Relaxed crystal structures

CaNi(SO4)2 (C2/m), relaxed in r2SCAN+U:
{"group": "C2/m", "cell": {"a": 7.978, "b": 5.217, "c": 6.996, "beta": 92.4}, "sites": [["Ca", "2a", 0, 0, 0], ["Ni", "2c", 0, 0, 0.5], ["S", "4i", 0.3636, 0, 0.7251], ["O", "4i", 0.248, 0, 0.5589], ["O", "4i", 0.2827, 0, 0.91], ["O", "8j", 0.0272, 0.2667, 0.2799]]}

Ca3CuNi4(SO4)8 (P-1), relaxed in r2SCAN+U:
{"group": "P-1", "cell": {"a": 8.541, "b": 8.687, "c": 9.467, "alpha": 109.94, "beta": 108.25, "gamma": 105.52}, "sites": [["Ca", "1a", 0, 0, 0], ["Ca", "1b", 0, 0, 0.5], ["Ca", "1e", 0.5, 0.5, 0], ["Cu", "1h", 0.5, 0.5, 0.5], ["Ni", "2i", 0.2479, 0.7466, 0.9987], ["Ni", "2i", 0.2608, 0.7524, 0.5134], ["S", "2i", 0.19, 0.4482, 0.6358], ["S", "2i", 0.1955, 0.4646, 0.1626], ["S", "2i", 0.3127, 0.0378, 0.3614], ["S", "2i", 0.3217, 0.0439, 0.8672], ["O", "2i", 0.0097, 0.2955, 0.5113], ["O", "2i", 0.0255, 0.2938, 0.0544], ["O", "2i", 0.1571, 0.6003, 0.2679], ["O", "2i", 0.1656, 0.5911, 0.7503], ["O", "2i", 0.1699, 0.0838, 0.2777], ["O", "2i", 0.1803, 0.0893, 0.7812], ["O", "2i", 0.2515, 0.5243, 0.0484], ["O", "2i", 0.2586, 0.9742, 0.4752], ["O", "2i", 0.2658, 0.9806, 0.9797], ["O", "2i", 0.2801, 0.5246, 0.5445], ["O", "2i", 0.3046, 0.3763, 0.7183], ["O", "2i", 0.3378, 0.896, 0.2459], ["O", "2i", 0.3404, 0.4233, 0.2559], ["O", "2i", 0.3554, 0.9063, 0.758], ["O", "2i", 0.4842, 0.2053, 0.4661], ["O", "2i", 0.4928, 0.2146, 0.9741]]}

BaCa3Ni4(SO4)8 (C2), relaxed in r2SCAN+U:
{"group": "C2", "cell": {"a": 14.379, "b": 10.399, "c": 10.495, "beta": 130.11}, "sites": [["Ba", "2a", 0, 0, 0], ["Ca", "2a", 0, 0.4999, 0], ["Ca", "4c", 0.2499, 0.7229, 0.5017], ["Ni", "2b", 0, 0.2434, 0.5], ["Ni", "2b", 0, 0.7467, 0.5], ["Ni", "4c", 0.2389, 0.4997, 0.9888], ["S", "4c", 0.0735, 0.7528, 0.8603], ["S", "4c", 0.0749, 0.2476, 0.8626], ["S", "4c", 0.171, 0.4968, 0.6149], ["S", "4c", 0.1853, 0.9962, 0.6418], ["O", "4c", 0.0532, 0.2294, 0.2126], ["O", "4c", 0.0549, 0.773, 0.2174], ["O", "4c", 0.095, 0.2506, 0.7437], ["O", "4c", 0.0958, 0.751, 0.7436], ["O", "4c", 0.0996, 0.6058, 0.4962], ["O", "4c", 0.113, 0.6276, 0.9527], ["O", "4c", 0.116, 0.3718, 0.9572], ["O", "4c", 0.117, 0.1053, 0.522], ["O", "4c", 0.1247, 0.3714, 0.5236], ["O", "4c", 0.1393, 0.8723, 0.5473], ["O", "4c", 0.1484, 0.1421, 0.9844], ["O", "4c", 0.1477, 0.8571, 0.9843], ["O", "4c", 0.161, 0.4987, 0.7439], ["O", "4c", 0.1674, 0.9988, 0.7632], ["O", "4c", 0.1859, 0.5118, 0.283], ["O", "4c", 0.2046, 0.0148, 0.3244]]}

Ca3Ni4V(SO4)8 (C2/m), relaxed in r2SCAN+U:
{"group": "C2/m", "cell": {"a": 13.73, "b": 10.423, "c": 10.342, "beta": 129.64}, "sites": [["Ca", "2a", 0, 0, 0], ["Ca", "4f", 0.25, 0.25, 0.5], ["Ni", "4h", 0, 0.2488, 0.5], ["Ni", "4i", 0.2594, 0, 0.0094], ["V", "2b", 0, 0.5, 0], ["S", "4i", 0.1895, 0, 0.6507], ["S", "4i", 0.3222, 0, 0.3664], ["S", "8j", 0.0653, 0.2479, 0.8638], ["O", "4i", 0.1594, 0, 0.7624], ["O", "4i", 0.1871, 0, 0.2819], ["O", "4i", 0.3259, 0, 0.737], ["O", "4i", 0.3527, 0, 0.2553], ["O", "8j", 0.0691, 0.2342, 0.2192], ["O", "8j", 0.0933, 0.2505, 0.7499], ["O", "8j", 0.1103, 0.3711, 0.9633], ["O", "8j", 0.1212, 0.3834, 0.5236], ["O", "8j", 0.1321, 0.1159, 0.54], ["O", "8j", 0.1338, 0.1376, 0.9827]]}

Ca3Ni4Mn(SO4)8 (C2/m), relaxed in r2SCAN+U:
{"group": "C2/m", "cell": {"a": 13.783, "b": 10.431, "c": 10.366, "beta": 129.77}, "sites": [["Ca", "2a", 0, 0, 0], ["Ca", "4f", 0.25, 0.25, 0.5], ["Ni", "4h", 0, 0.2489, 0.5], ["Ni", "4i", 0.2576, 0, 0.0079], ["Mn", "2b", 0, 0.5, 0], ["S", "4i", 0.1883, 0, 0.6489], ["S", "4i", 0.3217, 0, 0.3659], ["S", "8j", 0.0662, 0.248, 0.8635], ["O", "4i", 0.1589, 0, 0.7607], ["O", "4i", 0.1868, 0, 0.2818], ["O", "4i", 0.3245, 0, 0.7351], ["O", "4i", 0.3513, 0, 0.2542], ["O", "8j", 0.0682, 0.237, 0.2194], ["O", "8j", 0.0935, 0.2499, 0.7492], ["O", "8j", 0.1136, 0.37, 0.9646], ["O", "8j", 0.1217, 0.3834, 0.5243], ["O", "8j", 0.1312, 0.116, 0.5386], ["O", "8j", 0.1324, 0.1366, 0.9807]]}

Ca3Ni4Cr(SO4)8 (P-1), relaxed in r2SCAN+U:
{"group": "P-1", "cell": {"a": 8.59, "b": 8.715, "c": 9.494, "alpha": 110.12, "beta": 108.07, "gamma": 105.87}, "sites": [["Ca", "1a", 0, 0, 0], ["Ca", "1b", 0, 0, 0.5], ["Ca", "1e", 0.5, 0.5, 0], ["Ni", "2i", 0.2483, 0.7472, 0.9987], ["Ni", "2i", 0.2573, 0.752, 0.5099], ["Cr", "1h", 0.5, 0.5, 0.5], ["S", "2i", 0.1874, 0.4506, 0.6367], ["S", "2i", 0.1917, 0.4634, 0.1562], ["S", "2i", 0.3143, 0.0378, 0.3611], ["S", "2i", 0.3208, 0.0437, 0.8662], ["O", "2i", 0.0085, 0.2944, 0.5137], ["O", "2i", 0.0215, 0.2923, 0.0482], ["O", "2i", 0.1557, 0.5995, 0.2634], ["O", "2i", 0.1622, 0.5925, 0.7506], ["O", "2i", 0.1759, 0.087, 0.278], ["O", "2i", 0.1805, 0.0894, 0.7812], ["O", "2i", 0.2482, 0.5236, 0.0431], ["O", "2i", 0.256, 0.9735, 0.4723], ["O", "2i", 0.2647, 0.9801, 0.9781], ["O", "2i", 0.2733, 0.5252, 0.5431], ["O", "2i", 0.3046, 0.3823, 0.7195], ["O", "2i", 0.3346, 0.4219, 0.248], ["O", "2i", 0.3389, 0.8962, 0.2457], ["O", "2i", 0.3529, 0.9061, 0.7556], ["O", "2i", 0.4875, 0.2041, 0.4688], ["O", "2i", 0.4924, 0.2144, 0.9736]]}

SrCa3Ni4(SO4)8 (C2), relaxed in r2SCAN+U:
{"group": "C2", "cell": {"a": 14.22, "b": 10.394, "c": 10.398, "beta": 130.04}, "sites": [["Sr", "2a", 0, 0, 0], ["Ca", "2a", 0, 0.4996, 0], ["Ca", "4c", 0.25, 0.2309, 0.4989], ["Ni", "2b", 0, 0.2482, 0.5], ["Ni", "2b", 0, 0.7504, 0.5], ["Ni", "4c", 0.2426, 0.5029, 0.9923], ["S", "4c", 0.0719, 0.7562, 0.8636], ["S", "4c", 0.0727, 0.2507, 0.865], ["S", "4c", 0.1739, 0.5005, 0.6235], ["S", "4c", 0.1831, 0.0004, 0.6383], ["O", "4c", 0.0576, 0.2425, 0.2123], ["O", "4c", 0.0584, 0.7718, 0.2152], ["O", "4c", 0.0947, 0.2528, 0.7467], ["O", "4c", 0.0952, 0.7554, 0.7466], ["O", "4c", 0.1061, 0.6108, 0.504], ["O", "4c", 0.1156, 0.1102, 0.5183], ["O", "4c", 0.1164, 0.6325, 0.9603], ["O", "4c", 0.1228, 0.3712, 0.9684], ["O", "4c", 0.127, 0.3766, 0.5278], ["O", "4c", 0.1356, 0.877, 0.5417], ["O", "4c", 0.1379, 0.1385, 0.9802], ["O", "4c", 0.1414, 0.8644, 0.9849], ["O", "4c", 0.1544, 0.5022, 0.7445], ["O", "4c", 0.1629, 0.0029, 0.7587], ["O", "4c", 0.1868, 0.5141, 0.2853], ["O", "4c", 0.1974, 0.0155, 0.3038]]}

SrCa3Ni4(SO4)8 (C2), relaxed in HSEsol:
{"group": "C2", "cell": {"a": 14.081, "b": 10.313, "c": 10.377, "beta": 129.99}, "sites": [["Sr", "2a", 0, 0, 0], ["Ca", "2a", 0, 0.5, 0], ["Ca", "4c", 0.25, 0.2403, 0.4993], ["Ni", "2b", 0, 0.2486, 0.5], ["Ni", "2b", 0, 0.7507, 0.5], ["Ni", "4c", 0.243, 0.5013, 0.9929], ["S", "4c", 0.0711, 0.754, 0.8615], ["S", "4c", 0.0715, 0.2492, 0.8622], ["S", "4c", 0.1754, 0.5002, 0.6271], ["S", "4c", 0.1841, 0, 0.641], ["O", "4c", 0.0591, 0.2397, 0.2153], ["O", "4c", 0.0596, 0.7669, 0.2168], ["O", "4c", 0.0932, 0.2508, 0.7441], ["O", "4c", 0.0935, 0.7528, 0.7441], ["O", "4c", 0.1127, 0.6144, 0.5141], ["O", "4c", 0.1178, 0.6315, 0.9602], ["O", "4c", 0.1206, 0.3703, 0.9636], ["O", "4c", 0.1219, 0.114, 0.5277], ["O", "4c", 0.123, 0.3793, 0.5256], ["O", "4c", 0.1312, 0.8798, 0.5384], ["O", "4c", 0.1372, 0.1374, 0.9776], ["O", "4c", 0.1387, 0.864, 0.9795], ["O", "4c", 0.1561, 0.5009, 0.7478], ["O", "4c", 0.164, 0.0011, 0.7609], ["O", "4c", 0.185, 0.5065, 0.2819], ["O", "4c", 0.1951, 0.0076, 0.2998]]}

SrCa3Ni4(SO4)8 (C2), relaxed in PBEsol:
{"group": "C2", "cell": {"a": 14.103, "b": 10.367, "c": 10.375, "beta": 129.89}, "sites": [["Sr", "2a", 0, 0, 0], ["Ca", "2a", 0, 0.4993, 0], ["Ca", "4c", 0.2499, 0.2648, 0.501], ["Ni", "2b", 0, 0.247, 0.5], ["Ni", "2b", 0, 0.7488, 0.5], ["Ni", "4c", 0.2431, 0.4953, 0.9934], ["S", "4c", 0.072, 0.2423, 0.862], ["S", "4c", 0.0723, 0.7472, 0.8629], ["S", "4c", 0.1743, 0.4968, 0.6263], ["S", "4c", 0.1829, 0.997, 0.6397], ["O", "4c", 0.0597, 0.2266, 0.2168], ["O", "4c", 0.0597, 0.7538, 0.2151], ["O", "4c", 0.096, 0.745, 0.745], ["O", "4c", 0.0965, 0.2429, 0.7449], ["O", "4c", 0.1071, 0.3847, 0.5064], ["O", "4c", 0.1161, 0.8852, 0.5196], ["O", "4c", 0.1168, 0.367, 0.9598], ["O", "4c", 0.1238, 0.6263, 0.9687], ["O", "4c", 0.126, 0.6211, 0.5279], ["O", "4c", 0.1342, 0.1206, 0.5404], ["O", "4c", 0.1367, 0.8612, 0.9783], ["O", "4c", 0.1422, 0.1333, 0.9848], ["O", "4c", 0.1534, 0.4952, 0.747], ["O", "4c", 0.1612, 0.9948, 0.7597], ["O", "4c", 0.1852, 0.4845, 0.2832], ["O", "4c", 0.1954, 0.9833, 0.3009]]}
